Relaxed structures: Fm-3m Au(111) on I-42m Ag2BaGeS4(110)

16 cells of Au(111) on 3 of Ag2BaGeS4(110), with [2-1-1] along [1-10]; the film is strained by +3.2% and −4.3% in the plane and +0.8% along its normal. The learned potential PET-MAD placed the film on the substrate, for up to three pairs of terminations. DFT then relaxed up to 6 Å on each side of the interface, with the rest of the substrate held and the rest of the film rigid, and the same atoms of each slab alone.

The interface (Ag30Au80Ba15Ge15S60), relaxed in r2SCAN+rVV10:
200
Lattice="-7.4117 6.1553 0 -3.9618 -12.3105 0 0 0 48" pbc="T T F"
S -9.789 -3.906 6.546
S -3.527 -3.906 6.546
S -4.677 2.249 6.546
Ag -8.374 -5.809 6.694
Ag -2.113 -5.809 6.694
Ag -3.263 0.346 6.694
S -5.467 -9.515 8.376
S -6.617 -3.36 8.376
Ge -8.824 -3.175 8.395
Ge -2.562 -3.175 8.395
S -7.767 2.795 8.376
Ge -3.712 2.98 8.395
S -8.156 -7.172 8.614
Ba -5.047 -6.22 8.552
S -9.306 -1.017 8.614
S -3.044 -1.017 8.614
Ba -6.197 -0.064 8.552
Ba -7.347 6.091 8.552
S -9.636 -4.084 10.276
S -3.374 -4.083 10.276
S -4.524 2.072 10.276
Ag -4.843 -9.582 10.82
Ag -5.993 -3.427 10.82
Ag -7.143 2.728 10.82
Ag -7.982 -5.831 10.963
Ag -9.132 0.324 10.963
Ag -2.87 0.324 10.963
S -5.899 -7.153 11.476
S -7.049 -0.998 11.476
S -0.787 -0.998 11.476
S -4.57 -10.18 13.287
S -9.167 -6.362 13.287
S -2.905 -6.362 13.287
Ge -5.112 -6.155 13.287
S -5.72 -4.024 13.287
Ba -8.818 -3.078 13.287
Ba -2.556 -3.078 13.287
S -4.055 -0.206 13.287
Ge -6.262 0 13.287
Ge 0 0 13.287
S -6.87 2.131 13.287
Ba -3.706 3.078 13.287
S -5.911 -7.118 15.116
S -7.061 -0.962 15.116
S -0.799 -0.962 15.116
Ag -4.537 -9.233 15.695
Ag -8.243 -6.155 15.695
Ag -1.981 -6.155 15.695
Ag -5.687 -3.078 15.695
Ag -3.131 0 15.695
Ag -6.837 3.078 15.695
S -9.617 -4.04 16.275
S -3.355 -4.04 16.275
S -4.505 2.115 16.275
S -5.461 -9.439 18.104
S -8.276 -7.102 18.104
Ba -5.112 -6.155 18.104
S -6.611 -3.284 18.104
Ge -8.818 -3.078 18.104
Ge -2.556 -3.078 18.104
S -9.426 -0.947 18.104
S -3.164 -0.947 18.104
Ba -6.262 0 18.104
Ba 0 0 18.104
S -7.761 2.871 18.104
Ge -3.706 3.078 18.104
S -9.617 -4.04 19.933
S -3.355 -4.04 19.933
S -4.505 2.115 19.933
Ag -4.537 -9.233 20.512
Ag -8.243 -6.155 20.512
Ag -1.981 -6.155 20.512
Ag -5.687 -3.078 20.512
Ag -3.131 0 20.512
Ag -6.837 3.078 20.512
S -5.911 -7.118 21.092
S -7.061 -0.962 21.092
S -0.799 -0.962 21.092
S -4.57 -10.18 22.921
S -9.167 -6.362 22.921
S -2.905 -6.362 22.921
Ge -5.112 -6.155 22.921
S -5.72 -4.024 22.921
Ba -8.818 -3.078 22.921
Ba -2.556 -3.078 22.921
S -4.055 -0.206 22.921
Ge -6.262 0 22.921
Ge 0 0 22.921
S -6.87 2.131 22.921
Ba -3.706 3.078 22.921
S -5.92 -7.159 24.718
S -7.016 -0.992 24.758
S -0.788 -0.965 24.76
Ag -9.13 0.306 25.218
Ag -2.921 0.36 25.231
Ag -8.05 -5.928 25.331
Ag -4.846 -9.594 25.4
Ag -5.962 -3.397 25.442
Ag -7.132 2.812 25.434
S -3.398 -4.077 25.841
S -9.668 -4.055 25.877
S -4.572 2.162 25.914
S -3.114 -0.959 27.529
Ba -5.017 -6.377 27.64
S -9.312 -0.877 27.581
Ge -7.668 -9.182 27.725
Ge -2.613 -3.115 27.677
Ge -8.871 -3.041 27.674
S -5.492 -9.533 27.828
S -8.171 -7.012 27.751
Ba -6.208 -0.06 27.766
Ba -7.363 6.016 27.812
S -6.682 -3.369 27.895
S -7.844 2.774 27.899
S -3.77 -4.086 29.312
S -9.942 -3.95 29.407
S -4.659 2.206 29.517
Ag -7.618 -5.233 29.631
Ag -3.248 -0.001 29.734
Ag -9.232 0.416 29.69
Au -7.937 -8.466 31.667
Au -6.062 -6.252 31.698
Au -6.853 -3.503 31.75
Au -9.674 -3.1 31.741
Au -5 -1.197 31.72
Au -7.785 -0.828 31.686
Au -4.318 -11.651 31.756
Au -5.119 -8.904 31.786
Au -3.299 -6.648 31.841
Au -4.053 -3.867 31.8
Au -2.17 -1.551 31.765
Au -6.806 4.166 31.779
Au -8.964 -5.907 31.891
Au -5.957 1.426 31.866
Au -8.664 1.939 31.865
Au -3.066 1.212 32.055
Au -3.79 -10.01 34.148
Au -4.715 -7.305 34.206
Au -7.529 -6.922 34.182
Au -10.348 -6.545 34.234
Au -2.804 -5.02 34.206
Au -5.593 -4.623 34.157
Au -8.399 -4.227 34.177
Au -0.878 -2.699 34.21
Au -3.692 -2.323 34.182
Au -6.502 -1.939 34.151
Au -9.304 -1.569 34.156
Au -4.619 0.354 34.242
Au -7.422 0.738 34.233
Au -5.455 3.076 34.167
Au -6.609 -9.561 34.261
Au -1.778 -0.011 34.264
Au -5.335 -10.729 36.566
Au -3.418 -8.421 36.566
Au -6.23 -8.036 36.566
Au -9.041 -7.652 36.566
Au -4.313 -5.728 36.566
Au -7.124 -5.343 36.566
Au -9.936 -4.959 36.566
Au -2.396 -3.42 36.566
Au -5.207 -3.035 36.566
Au -8.019 -2.651 36.566
Au -0.479 -1.112 36.566
Au -3.291 -0.727 36.566
Au -6.102 -0.342 36.566
Au -8.913 0.042 36.566
Au -4.185 1.966 36.566
Au -6.996 2.351 36.566
Au -4.092 -11.765 38.956
Au -4.987 -9.072 38.956
Au -7.798 -8.687 38.956
Au -3.07 -6.764 38.956
Au -5.881 -6.379 38.956
Au -8.693 -5.995 38.956
Au -3.964 -4.071 38.956
Au -6.776 -3.686 38.956
Au -9.587 -3.302 38.956
Au -2.047 -1.763 38.956
Au -4.859 -1.378 38.956
Au -7.67 -0.993 38.956
Au -2.942 0.93 38.956
Au -5.753 1.315 38.956
Au -8.565 1.7 38.956
Au -6.648 4.008 38.956
Au -3.737 -10.108 41.409
Au -6.548 -9.723 41.409
Au -4.631 -7.415 41.409
Au -7.443 -7.031 41.409
Au -10.254 -6.646 41.409
Au -2.714 -5.107 41.409
Au -5.526 -4.722 41.409
Au -8.337 -4.338 41.409
Au -3.609 -2.414 41.409
Au -6.42 -2.029 41.409
Au -9.232 -1.645 41.409
Au -1.692 -0.106 41.409
Au -4.503 0.279 41.409
Au -7.315 0.664 41.409
Au -5.398 2.972 41.409
Au -8.209 3.357 41.409

The strained slab of Fm-3m Au(111) alone (Au80), relaxed in r2SCAN+rVV10:
80
Lattice="-7.4117 6.1553 0 -3.9618 -12.3105 0 0 0 23.04" pbc="T T F"
Au -4.263 -11.579 6.753
Au -5.156 -8.886 6.753
Au -7.967 -8.502 6.753
Au -3.239 -6.578 6.753
Au -6.051 -6.193 6.753
Au -8.862 -5.809 6.753
Au -4.135 -3.886 6.752
Au -6.946 -3.501 6.752
Au -9.757 -3.116 6.753
Au -2.217 -1.578 6.753
Au -5.028 -1.192 6.753
Au -7.84 -0.808 6.752
Au -3.112 1.115 6.753
Au -5.924 1.5 6.753
Au -8.735 1.884 6.753
Au -6.817 4.194 6.753
Au -3.852 -9.959 9.162
Au -6.663 -9.575 9.162
Au -4.746 -7.266 9.162
Au -7.558 -6.882 9.162
Au -10.369 -6.497 9.162
Au -2.829 -4.958 9.162
Au -5.641 -4.573 9.162
Au -8.452 -4.188 9.162
Au -0.913 -2.65 9.162
Au -3.724 -2.265 9.162
Au -6.536 -1.881 9.162
Au -9.347 -1.495 9.162
Au -1.807 0.043 9.162
Au -4.619 0.428 9.162
Au -7.43 0.812 9.162
Au -5.513 3.121 9.162
Au -5.383 -10.661 11.523
Au -3.466 -8.353 11.523
Au -6.278 -7.968 11.523
Au -9.089 -7.584 11.523
Au -4.361 -5.66 11.523
Au -7.172 -5.275 11.523
Au -9.983 -4.891 11.523
Au -2.444 -3.352 11.523
Au -5.255 -2.967 11.523
Au -8.066 -2.583 11.523
Au -0.527 -1.044 11.523
Au -3.338 -0.659 11.523
Au -6.149 -0.274 11.523
Au -8.961 0.11 11.523
Au -4.233 2.034 11.523
Au -7.044 2.419 11.523
Au -4.14 -11.697 13.914
Au -5.035 -9.004 13.914
Au -7.846 -8.619 13.914
Au -3.118 -6.696 13.914
Au -5.929 -6.311 13.914
Au -8.74 -5.927 13.914
Au -4.012 -4.003 13.914
Au -6.824 -3.618 13.914
Au -9.635 -3.234 13.914
Au -2.095 -1.695 13.914
Au -4.907 -1.31 13.914
Au -7.718 -0.925 13.914
Au -2.99 0.998 13.914
Au -5.801 1.383 13.914
Au -8.612 1.768 13.914
Au -6.696 4.076 13.914
Au -3.784 -10.04 16.366
Au -6.596 -9.655 16.366
Au -4.679 -7.347 16.366
Au -7.49 -6.963 16.366
Au -10.302 -6.578 16.366
Au -2.762 -5.039 16.366
Au -5.573 -4.654 16.366
Au -8.385 -4.27 16.366
Au -3.657 -2.346 16.366
Au -6.468 -1.961 16.366
Au -9.279 -1.577 16.366
Au -1.74 -0.038 16.366
Au -4.551 0.347 16.366
Au -7.362 0.732 16.366
Au -5.446 3.04 16.366
Au -8.257 3.425 16.366
